Relaxed crystal structures

Li3AlGeSe5 (Pna21), relaxed in r2SCAN:
{"group": "Pna2_1", "cell": {"a": 6.982, "b": 20.693, "c": 6.542}, "sites": [["Li", "4a", 0.1745, -0.0023, 0.002], ["Al", "4a", 0.1762, 0.2017, -0.0045], ["Li", "4a", 0.1603, 0.4034, 0], ["Ge", "4a", 0.1678, 0.5996, -0.0122], ["Li", "4a", 0.1747, 0.7989, 0.0021], ["Se", "4a", 0.1711, 0.0076, 0.3865], ["Se", "4a", 0.1706, 0.1953, 0.366], ["Se", "4a", 0.1493, 0.3973, 0.3872], ["Se", "4a", 0.1861, 0.6047, 0.3599], ["Se", "4a", 0.1532, 0.796, 0.3895]]}

Li3GaGeSe5 (Pna21), relaxed in r2SCAN:
{"group": "Pna2_1", "cell": {"a": 6.996, "b": 20.668, "c": 6.561}, "sites": [["Li", "4a", 0.174, -0.0019, 0.0043], ["Ga", "4a", 0.1785, 0.2022, -0.0048], ["Li", "4a", 0.1621, 0.4042, 0.002], ["Ge", "4a", 0.167, 0.6, -0.0125], ["Li", "4a", 0.1723, 0.7996, -0.0007], ["Se", "4a", 0.1703, 0.0081, 0.3868], ["Se", "4a", 0.1727, 0.1961, 0.3682], ["Se", "4a", 0.1496, 0.3979, 0.3868], ["Se", "4a", 0.1827, 0.6043, 0.3588], ["Se", "4a", 0.153, 0.7978, 0.3866]]}

Li3InGeSe5 (Pna21), relaxed in r2SCAN:
{"group": "Pna2_1", "cell": {"a": 7.183, "b": 20.765, "c": 6.685}, "sites": [["Li", "4a", 0.1742, -0.0054, 0.0007], ["In", "4a", 0.173, 0.1998, -0.0013], ["Li", "4a", 0.1589, 0.41, 0.0016], ["Ge", "4a", 0.1692, 0.5985, -0.0111], ["Li", "4a", 0.176, 0.8028, 0.004], ["Se", "4a", 0.1645, 0.0096, 0.3799], ["Se", "4a", 0.1714, 0.1959, 0.3923], ["Se", "4a", 0.1369, 0.3977, 0.3789], ["Se", "4a", 0.1716, 0.5972, 0.352], ["Se", "4a", 0.1706, 0.8054, 0.3838]]}

Li4MgGe2Se7 (Cc), relaxed in r2SCAN:
{"group": "Cc", "cell": {"a": 17.715, "b": 7.145, "c": 10.671, "beta": 93.41}, "sites": [["Ge", "4a", 0, 0.1754, 0], ["Mg", "4a", 0.8548, 0.1347, 0.2874], ["Ge", "4a", 0.713, 0.162, 0.5678], ["Li", "4a", 0.574, 0.1616, 0.8644], ["Li", "4a", 0.4269, 0.1742, 0.1392], ["Li", "4a", 0.2838, 0.1705, 0.4442], ["Li", "4a", 0.1394, 0.1886, 0.73], ["Se", "4a", 0.109, 0.1652, 0.153], ["Se", "4a", 0.9691, 0.138, 0.452], ["Se", "4a", 0.8097, 0.198, 0.7292], ["Se", "4a", 0.6784, 0.1477, 0.0349], ["Se", "4a", 0.5269, 0.1639, 0.3201], ["Se", "4a", 0.4002, 0.1751, 0.5977], ["Se", "4a", 0.2499, 0.1708, 0.8905]]}

Li4MgGe2TeSe6 (Cc), relaxed in r2SCAN:
{"group": "Cc", "cell": {"a": 18.16, "b": 7.2, "c": 10.725, "beta": 93.21}, "sites": [["Ge", "4a", -0.002, 0.1729, -0.002], ["Mg", "4a", 0.857, 0.1377, 0.2835], ["Ge", "4a", 0.72, 0.1611, 0.5677], ["Li", "4a", 0.5727, 0.1533, 0.8857], ["Li", "4a", 0.4291, 0.1718, 0.1386], ["Li", "4a", 0.2862, 0.1701, 0.4401], ["Li", "4a", 0.1445, 0.2224, 0.7383], ["Te", "4a", 0.1114, 0.1555, 0.164], ["Se", "4a", 0.967, 0.1382, 0.4494], ["Se", "4a", 0.8149, 0.1946, 0.7277], ["Se", "4a", 0.6847, 0.1466, 0.0356], ["Se", "4a", 0.5266, 0.1618, 0.3212], ["Se", "4a", 0.3999, 0.1749, 0.5928], ["Se", "4a", 0.2542, 0.1739, 0.8889]]}

Na6Mg3Ge4Se12 (P2), relaxed in r2SCAN:
{"group": "P2", "cell": {"a": 6.779, "b": 11.745, "c": 7.897, "beta": 106.4}, "sites": [["Na", "1a", 0, 0.333, 0], ["Mg", "1a", 0, 0.666, 0], ["Mg", "1c", 0.5, 0.8364, 0], ["Mg", "1c", 0.5, 0.166, 0], ["Na", "1b", 0, 0.5083, 0.5], ["Na", "1b", 0, 0.1701, 0.5], ["Na", "1d", 0.5, 0.9878, 0.5], ["Na", "1d", 0.5, 0.6811, 0.5], ["Na", "1d", 0.5, 0.3309, 0.5], ["Ge", "2e", 0.0515, -0.0028, 0.156], ["Ge", "2e", 0.5516, 0.5042, 0.1563], ["Se", "2e", 0.735, 0.0041, 0.2271], ["Se", "2e", 0.2611, 0.1583, 0.2443], ["Se", "2e", 0.2453, 0.8269, 0.2186], ["Se", "2e", 0.2461, 0.5124, 0.242], ["Se", "2e", 0.7517, 0.6716, 0.2314], ["Se", "2e", 0.7301, 0.3312, 0.2406]]}

Na7MgScGe4Se12 (P2), relaxed in r2SCAN:
{"group": "P2", "cell": {"a": 6.855, "b": 11.956, "c": 7.861, "beta": 106.25}, "sites": [["Na", "1a", 0, 0.333, 0], ["Sc", "1a", 0, 0.6742, 0], ["Na", "1c", 0.5, 0.8429, 0], ["Mg", "1c", 0.5, 0.1657, 0], ["Na", "1b", 0, 0.498, 0.5], ["Na", "1b", 0, 0.1757, 0.5], ["Na", "1d", 0.5, 0.9908, 0.5], ["Na", "1d", 0.5, 0.6887, 0.5], ["Na", "1d", 0.5, 0.325, 0.5], ["Ge", "2e", 0.0422, 0.0039, 0.1576], ["Ge", "2e", 0.557, 0.5052, 0.1564], ["Se", "2e", 0.7398, 0.0227, 0.2383], ["Se", "2e", 0.2633, 0.1587, 0.2423], ["Se", "2e", 0.2119, 0.8295, 0.2323], ["Se", "2e", 0.2494, 0.5227, 0.2386], ["Se", "2e", 0.7693, 0.6627, 0.2397], ["Se", "2e", 0.7233, 0.3332, 0.2403]]}

Na8HfGe4Se12 (P2), relaxed in r2SCAN:
{"group": "P2", "cell": {"a": 6.892, "b": 12.168, "c": 7.947, "beta": 106.28}, "sites": [["Na", "1a", 0, 0.33, 0], ["Hf", "1a", 0, 0.6824, 0], ["Na", "1c", 0.5, 0.8532, 0], ["Na", "1c", 0.5, 0.1733, 0], ["Na", "1b", 0, 0.5085, 0.5], ["Na", "1b", 0, 0.1689, 0.5], ["Na", "1d", 0.5, 1.0027, 0.5], ["Na", "1d", 0.5, 0.6984, 0.5], ["Na", "1d", 0.5, 0.3149, 0.5], ["Ge", "2e", 0.0324, 0.008, 0.1574], ["Ge", "2e", 0.5591, 0.5103, 0.1553], ["Se", "2e", 0.7444, 0.012, 0.2491], ["Se", "2e", 0.2462, 0.1591, 0.2536], ["Se", "2e", 0.2083, 0.8314, 0.2193], ["Se", "2e", 0.2467, 0.5341, 0.2289], ["Se", "2e", 0.7683, 0.6697, 0.2272], ["Se", "2e", 0.7352, 0.351, 0.2601]]}

Li4CdGe2TeSe6 (Cc), relaxed in r2SCAN:
{"group": "Cc", "cell": {"a": 18.292, "b": 7.183, "c": 10.801, "beta": 93.2}, "sites": [["Ge", "4a", -0.002, 0.1727, -0.002], ["Cd", "4a", 0.8569, 0.1383, 0.2841], ["Ge", "4a", 0.7181, 0.1632, 0.5669], ["Li", "4a", 0.5732, 0.1526, 0.8853], ["Li", "4a", 0.429, 0.1724, 0.1419], ["Li", "4a", 0.2853, 0.1732, 0.4393], ["Li", "4a", 0.1427, 0.2243, 0.7362], ["Te", "4a", 0.1099, 0.156, 0.1639], ["Se", "4a", 0.9687, 0.1414, 0.4541], ["Se", "4a", 0.8125, 0.2028, 0.7249], ["Se", "4a", 0.6842, 0.1458, 0.0351], ["Se", "4a", 0.5259, 0.1625, 0.3217], ["Se", "4a", 0.3999, 0.1717, 0.5877], ["Se", "4a", 0.25, 0.1695, 0.8892]]}

Li4CdGe2TeSe6 (C2), relaxed in r2SCAN:
{"group": "C2", "cell": {"a": 12.906, "b": 5.979, "c": 9.209, "beta": 98.71}, "sites": [["Cd", "2a", 0, 0, 0], ["Li", "4c", 0.2867, -0.0137, 0.8546], ["Ge", "4c", 0.5757, 0.0033, 0.7217], ["Li", "4c", 0.8424, 0.941, 0.5625], ["Te", "2b", 0, 0.2396, 0.5], ["Se", "4c", 0.1473, 0.2603, 0.9153], ["Se", "4c", 0.4339, 0.2212, 0.7773], ["Se", "4c", 0.7169, 0.2055, 0.6598]]}

Li4CdGe2TeSe6 (Cc), relaxed in r2SCAN:
{"group": "Cc", "cell": {"a": 18.047, "b": 7.25, "c": 10.834, "beta": 92.87}, "sites": [["Ge", "4a", 0, 0.1878, 0], ["Cd", "4a", 0.8495, 0.1366, 0.2785], ["Ge", "4a", 0.711, 0.1646, 0.5629], ["Li", "4a", 0.5862, 0.1515, 0.8575], ["Li", "4a", 0.424, 0.1648, 0.1556], ["Li", "4a", 0.2827, 0.1717, 0.4396], ["Li", "4a", 0.1353, 0.1886, 0.726], ["Se", "4a", 0.1074, 0.1733, 0.1495], ["Te", "4a", 0.9715, 0.1511, 0.4523], ["Se", "4a", 0.8042, 0.2025, 0.7236], ["Se", "4a", 0.681, 0.1444, 0.0347], ["Se", "4a", 0.5272, 0.156, 0.3211], ["Se", "4a", 0.398, 0.1659, 0.5884], ["Se", "4a", 0.2432, 0.1658, 0.8871]]}
